Relaxed point defects in DyTe2Ga2 (P-3m1)

Each is one defect in a periodic cell, named by the atoms that it adds and removes. Nearby atoms may have rearranged, and its site needn't be the most stable one. Unless it was free, the lattice is the bulk crystal's, which may come from another functional.

One interstitial H atom (Dy3Ga6HTe6), relaxed in r2SCAN with the lattice free:
16
Lattice="6.6257 3.8914 0.0341 0.0571 7.6837 -0.0342 0.0713 -0.0412 9.4156" pbc="T T T"
Te 0.072 2.669 1.682
Te 4.486 2.702 1.726
Te 2.308 6.514 1.692
Ga 2.31 6.421 4.441
Ga 4.568 2.747 4.475
Ga 6.368 6.751 4.453
H 1.21 2.012 4.698
Ga 0.167 5.288 4.92
Ga 2.735 8.848 4.942
Ga 4.478 5.169 4.954
Te 2.348 1.355 7.714
Te 0.169 5.195 7.669
Te 4.559 5.214 7.703
Dy 0.134 0.066 9.406
Dy 2.357 3.917 9.406
Dy 4.587 7.779 9.406
